Relaxed structures from a DFT study of AlH2(dmap) adsorbed on Al/Ni-terminated NiAl(110)

They can include metastable forms and reference structures, such as a clean host or a free molecule. Learned potentials proposed many of the starting structures, and made any amorphous part.

A slab (Al33C5H14NNi32O), relaxed in rev-vdW-DF2 with the first 32 atoms held:
86
Lattice="9.9787 0 0 -3.3262 9.408 0 0 0 25" pbc="T T F"
Ni 0 0 6
Al 2.495 0 6
Ni 4.989 0 6
Al 7.484 0 6
Al -0.832 2.352 6
Ni 1.663 2.352 6
Al 4.158 2.352 6
Ni 6.652 2.352 6
Ni -1.663 4.704 6
Al 0.832 4.704 6
Ni 3.326 4.704 6
Al 5.821 4.704 6
Al -2.495 7.056 6
Ni 0 7.056 6
Al 2.495 7.056 6
Ni 4.989 7.056 6
Al 0.832 1.176 8.037
Ni 3.326 1.176 8.037
Al 5.821 1.176 8.037
Ni 8.316 1.176 8.037
Ni 0 3.528 8.037
Al 2.495 3.528 8.037
Ni 4.989 3.528 8.037
Al 7.484 3.528 8.037
Al -0.832 5.88 8.037
Ni 1.663 5.88 8.037
Al 4.158 5.88 8.037
Ni 6.653 5.88 8.037
Ni -1.663 8.232 8.037
Al 0.832 8.232 8.037
Ni 3.326 8.232 8.037
Al 5.821 8.232 8.037
Ni 6.661 2.361 10.015
Al 0.841 4.708 10.026
Ni 3.33 4.722 10.025
Al 5.822 4.706 10.031
Ni 8.314 4.688 10.017
Ni 4.979 7.05 10.024
Al 4.153 9.398 10.025
Ni 0.026 0.003 10.109
Ni 4.961 0.033 10.075
Al -0.828 2.347 10.052
Ni 1.666 2.318 10.104
Al 4.156 2.368 10.055
Ni -0.034 7.067 10.085
Al 2.485 7.066 10.052
Al 7.474 7.051 10.06
Al -0.839 9.404 10.125
Ni 8.275 1.152 11.947
Ni 0.011 3.565 11.951
Ni 5.036 3.577 11.961
Ni 6.625 5.824 11.966
Ni 1.669 5.859 11.983
Ni 3.357 8.236 11.984
Ni 3.433 1.24 12.102
Al 5.877 1.188 12.121
Al 2.505 3.566 12.106
Al -0.821 5.809 12.127
Ni -1.688 8.081 12.126
Al 0.923 8.183 12.098
Al 5.794 8.209 12.123
Al 7.503 3.512 12.168
Al 4.155 5.883 12.173
Al 0.692 1.275 12.273
H 3.449 1.602 13.595
H -1.776 7.836 13.672
Al 2.483 -0.001 13.847
O 0.96 0.966 14.223
H -0.531 3.072 15.04
H 1.888 2.593 15.134
C 1.159 1.79 15.376
H 4.999 0.282 15.54
H 4.118 1.816 15.725
N 2.91 0.068 15.844
C -0.146 2.414 15.832
H 0.513 7.578 15.945
H 9.083 1.633 16.026
C 4.191 0.784 16.09
H -1.254 7.558 16.19
C 1.748 0.831 16.421
C -0.33 8.106 16.414
H 0.968 0.099 16.678
H 0.006 3.011 16.746
H 4.414 0.782 17.17
H 2.066 1.353 17.339
H -0.176 8.153 17.505

A slab (Al33C5H14NNi32O), relaxed in rev-vdW-DF2 with the first 32 atoms held:
86
Lattice="9.9787 0 0 -3.3262 9.408 0 0 0 25" pbc="T T F"
Ni 0 0 6
Al 2.495 0 6
Ni 4.989 0 6
Al 7.484 0 6
Al -0.832 2.352 6
Ni 1.663 2.352 6
Al 4.158 2.352 6
Ni 6.652 2.352 6
Ni -1.663 4.704 6
Al 0.832 4.704 6
Ni 3.326 4.704 6
Al 5.821 4.704 6
Al -2.495 7.056 6
Ni 0 7.056 6
Al 2.495 7.056 6
Ni 4.989 7.056 6
Al 0.832 1.176 8.037
Ni 3.326 1.176 8.037
Al 5.821 1.176 8.037
Ni 8.316 1.176 8.037
Ni 0 3.528 8.037
Al 2.495 3.528 8.037
Ni 4.989 3.528 8.037
Al 7.484 3.528 8.037
Al -0.832 5.88 8.037
Ni 1.663 5.88 8.037
Al 4.158 5.88 8.037
Ni 6.653 5.88 8.037
Ni -1.663 8.232 8.037
Al 0.832 8.232 8.037
Ni 3.326 8.232 8.037
Al 5.821 8.232 8.037
Ni 0.008 0.004 10.03
Al 7.498 0.014 10.05
Ni 1.658 2.337 10.017
Ni 6.654 2.356 10.029
Al 5.823 4.697 10.033
Ni 4.988 7.068 10.019
Al -0.823 9.396 10.034
Ni 1.676 9.401 10.02
Al 4.165 2.342 10.051
Al -0.83 2.356 10.069
Ni -1.641 4.723 10.074
Al 0.848 4.707 10.075
Ni 3.315 4.708 10.072
Ni -0.002 7.006 10.096
Al 2.489 7.039 10.075
Al -2.494 7.062 10.057
Ni 6.627 5.868 11.949
Ni 3.334 1.138 11.973
Ni 8.324 1.173 11.998
Ni 0.046 3.548 11.992
Ni 5.008 3.525 11.971
Ni -1.658 8.255 11.965
Ni 3.359 8.268 11.95
Al 2.532 3.438 12.103
Al 7.494 3.509 12.14
Ni 1.726 5.81 12.145
Al 4.206 5.882 12.117
Al 0.837 8.234 12.072
Al 0.831 1.177 12.17
Al 5.826 1.176 12.159
Al 5.836 8.231 12.163
Al -0.917 5.905 12.325
H 2.382 5.98 13.55
O -0.779 5.652 14.236
Al 0.949 5.012 14.276
H 0.67 8.201 14.793
H 6.618 6.066 14.892
H -1.357 7.502 14.958
H 2.402 7.891 15.047
H 1.3 3.781 15.238
C -1.287 6.458 15.321
C 1.411 7.837 15.518
C 7.315 5.979 15.739
N 1.115 6.441 15.906
H 7.35 4.924 16.051
H 3.114 6.048 16.446
H 1.386 8.495 16.406
C -0.262 6.333 16.45
H 6.932 6.59 16.573
H -0.355 5.332 16.905
C 2.113 5.996 16.899
H 1.91 4.956 17.181
H -0.437 7.092 17.235
H 2.09 6.644 17.793

A slab (Al33C5H14NNi32O), relaxed in rev-vdW-DF2 with the first 32 atoms held:
86
Lattice="9.9787 0 0 -3.3262 9.408 0 0 0 25" pbc="T T F"
Ni 0 0 6
Al 2.495 0 6
Ni 4.989 0 6
Al 7.484 0 6
Al -0.832 2.352 6
Ni 1.663 2.352 6
Al 4.158 2.352 6
Ni 6.652 2.352 6
Ni -1.663 4.704 6
Al 0.832 4.704 6
Ni 3.326 4.704 6
Al 5.821 4.704 6
Al -2.495 7.056 6
Ni 0 7.056 6
Al 2.495 7.056 6
Ni 4.989 7.056 6
Al 0.832 1.176 8.037
Ni 3.326 1.176 8.037
Al 5.821 1.176 8.037
Ni 8.316 1.176 8.037
Ni 0 3.528 8.037
Al 2.495 3.528 8.037
Ni 4.989 3.528 8.037
Al 7.484 3.528 8.037
Al -0.832 5.88 8.037
Ni 1.663 5.88 8.037
Al 4.158 5.88 8.037
Ni 6.653 5.88 8.037
Ni -1.663 8.232 8.037
Al 0.832 8.232 8.037
Ni 3.326 8.232 8.037
Al 5.821 8.232 8.037
Al 7.486 -0.001 10.045
Al 4.164 2.345 10.047
Ni 6.661 2.347 10.03
Al 5.831 4.703 10.037
Ni 4.993 7.064 10.025
Al -0.827 9.401 10.04
Ni 1.67 9.402 10.033
Ni 6.648 9.402 10.028
Al -0.82 2.362 10.09
Ni 1.64 2.353 10.053
Ni -1.638 4.688 10.056
Al 0.839 4.702 10.111
Ni 3.319 4.723 10.053
Ni 0.023 7.04 10.059
Al 2.488 7.04 10.096
Al -2.489 7.052 10.052
Ni 3.336 1.149 11.978
Ni 8.298 1.14 11.972
Al 2.57 3.472 12.05
Ni 5.019 3.531 11.968
Ni 6.645 5.868 11.975
Ni -1.652 8.24 11.978
Ni 3.357 8.264 11.973
Al 0.846 1.133 12.127
Al 7.474 3.522 12.144
Al -0.884 5.915 12.096
Al 4.199 5.886 12.12
Al 0.836 8.244 12.146
Al 5.822 1.177 12.172
Ni 0.032 3.493 12.203
Ni 1.698 5.861 12.224
Al 5.835 8.222 12.177
H -0.026 3.067 13.686
H 2.01 6.058 13.734
Al 0.782 4.707 14.123
H 3.683 3.192 14.79
H 3.787 4.916 15.233
H 1.74 1.915 15.322
O -0.315 5.354 15.332
C 3.413 3.935 15.554
N 1.939 3.987 15.707
C 1.447 2.639 16.095
H 0.353 2.645 16.178
H 3.883 3.659 16.514
H 2.138 5.922 16.484
C 1.581 5.005 16.74
C 0.076 5.308 16.682
H 0.287 7.45 16.881
H 1.889 2.342 17.062
H -0.478 4.495 17.201
H -1.319 6.82 17.325
C -0.24 6.624 17.383
H 1.909 4.66 17.738
H 0.058 6.598 18.443

A slab (Al33C5H14NNi32O), relaxed in rev-vdW-DF2 with the first 32 atoms held:
86
Lattice="9.9787 0 0 -3.3262 9.408 0 0 0 25" pbc="T T F"
Ni 0 0 6
Al 2.495 0 6
Ni 4.989 0 6
Al 7.484 0 6
Al -0.832 2.352 6
Ni 1.663 2.352 6
Al 4.158 2.352 6
Ni 6.652 2.352 6
Ni -1.663 4.704 6
Al 0.832 4.704 6
Ni 3.326 4.704 6
Al 5.821 4.704 6
Al -2.495 7.056 6
Ni 0 7.056 6
Al 2.495 7.056 6
Ni 4.989 7.056 6
Al 0.832 1.176 8.037
Ni 3.326 1.176 8.037
Al 5.821 1.176 8.037
Ni 8.316 1.176 8.037
Ni 0 3.528 8.037
Al 2.495 3.528 8.037
Ni 4.989 3.528 8.037
Al 7.484 3.528 8.037
Al -0.832 5.88 8.037
Ni 1.663 5.88 8.037
Al 4.158 5.88 8.037
Ni 6.653 5.88 8.037
Ni -1.663 8.232 8.037
Al 0.832 8.232 8.037
Ni 3.326 8.232 8.037
Al 5.821 8.232 8.037
Ni 1.679 2.357 10.017
Ni -1.659 4.714 10.023
Al 0.832 4.7 10.032
Ni 3.321 4.691 10.015
Al 5.831 4.709 10.024
Ni -0.013 7.044 10.023
Al 7.474 7.06 10.05
Al -0.831 9.396 10.025
Ni 5.025 0.005 10.102
Al 7.487 0.004 10.13
Ni 9.959 0.029 10.084
Al 4.164 2.349 10.051
Ni 6.66 2.325 10.105
Al -0.83 2.361 10.063
Al 2.483 7.051 10.059
Ni 4.952 7.067 10.074
Ni 3.299 1.149 11.949
Ni 5.003 3.575 11.944
Ni 0.048 3.569 11.968
Ni 1.636 5.816 11.963
Ni 6.663 5.849 11.982
Ni -1.638 8.228 11.982
Al 0.908 1.187 12.129
Ni 8.457 1.238 12.135
Al 7.504 3.559 12.121
Al 4.17 5.815 12.122
Ni 3.312 8.094 12.117
Al 0.804 8.204 12.101
Al 5.903 8.163 12.092
Al 5.692 1.277 12.245
Al 2.521 3.509 12.172
Al -0.831 5.878 12.173
H 3.091 7.903 13.636
H 8.668 1.383 13.683
Al 7.454 0.027 13.856
O 6.04 1.149 14.193
H 4.273 0.285 14.839
C 5.176 0.763 15.268
H 4.227 2.685 15.356
H 4.192 6.979 15.678
H 2.232 8.094 15.828
N 4.077 9.087 15.849
C 4.743 1.998 16.042
H 5.744 7.794 16.003
C 2.597 9.091 16.111
H 7.688 1.751 16.202
C 4.672 7.787 16.246
H 9.158 0.754 16.34
H 5.603 2.529 16.479
C 8.083 0.793 16.558
H 4.048 1.72 16.851
H 2.425 9.233 17.192
H 4.538 7.617 17.327
H 7.921 0.702 17.646

A slab (Al33C5H14NNi32O), relaxed in rev-vdW-DF2 with the first 32 atoms held:
86
Lattice="9.9787 0 0 -3.3262 9.408 0 0 0 25" pbc="T T F"
Ni 0 0 6
Al 2.495 0 6
Ni 4.989 0 6
Al 7.484 0 6
Al -0.832 2.352 6
Ni 1.663 2.352 6
Al 4.158 2.352 6
Ni 6.652 2.352 6
Ni -1.663 4.704 6
Al 0.832 4.704 6
Ni 3.326 4.704 6
Al 5.821 4.704 6
Al -2.495 7.056 6
Ni 0 7.056 6
Al 2.495 7.056 6
Ni 4.989 7.056 6
Al 0.832 1.176 8.037
Ni 3.326 1.176 8.037
Al 5.821 1.176 8.037
Ni 8.316 1.176 8.037
Ni 0 3.528 8.037
Al 2.495 3.528 8.037
Ni 4.989 3.528 8.037
Al 7.484 3.528 8.037
Al -0.832 5.88 8.037
Ni 1.663 5.88 8.037
Al 4.158 5.88 8.037
Ni 6.653 5.88 8.037
Ni -1.663 8.232 8.037
Al 0.832 8.232 8.037
Ni 3.326 8.232 8.037
Al 5.821 8.232 8.037
Al -0.822 2.351 10.037
Ni -1.661 4.712 10.025
Ni -0.006 7.049 10.027
Al 2.499 7.049 10.04
Al -2.494 7.055 10.045
Ni 4.995 7.051 10.033
Ni -3.318 9.403 10.03
Al 4.164 9.402 10.046
Al 2.506 0.009 10.089
Ni 4.966 0.002 10.053
Ni 1.688 2.335 10.056
Al 4.165 2.351 10.111
Ni 6.646 2.371 10.051
Al 0.836 4.7 10.052
Ni 3.348 4.688 10.06
Al 5.812 4.688 10.098
Al 5.897 1.124 12.05
Ni 8.344 1.18 11.97
Ni -0.009 3.516 11.975
Ni 1.672 5.888 11.978
Ni 6.681 5.913 11.973
Ni -1.681 8.196 11.971
Ni 3.335 8.207 11.977
Al 0.822 1.171 12.144
Al 7.522 3.535 12.119
Al 2.439 3.561 12.097
Al 4.161 5.894 12.146
Al 0.845 8.188 12.124
Ni 3.36 1.139 12.197
Ni 5.015 3.512 12.23
Al -0.819 5.87 12.177
Al 5.821 8.235 12.173
H 3.312 0.697 13.675
H 5.306 3.724 13.743
Al 4.109 2.346 14.126
H 7.086 0.985 14.765
H 1.898 8.962 15.191
H 7.063 2.688 15.296
O 2.998 2.957 15.34
C 6.756 1.667 15.561
N 5.28 1.609 15.697
C 4.881 0.21 16.003
H 3.789 0.136 16.081
H 7.234 1.375 16.512
H 5.363 3.495 16.609
C 3.332 2.78 16.694
C 4.844 2.538 16.784
H 2.016 9.296 16.953
H 2.796 1.893 17.098
H 3.433 4.894 17.131
H 1.841 4.153 17.424
C 2.925 3.997 17.515
H 5.159 2.139 17.766
H 3.175 3.868 18.58
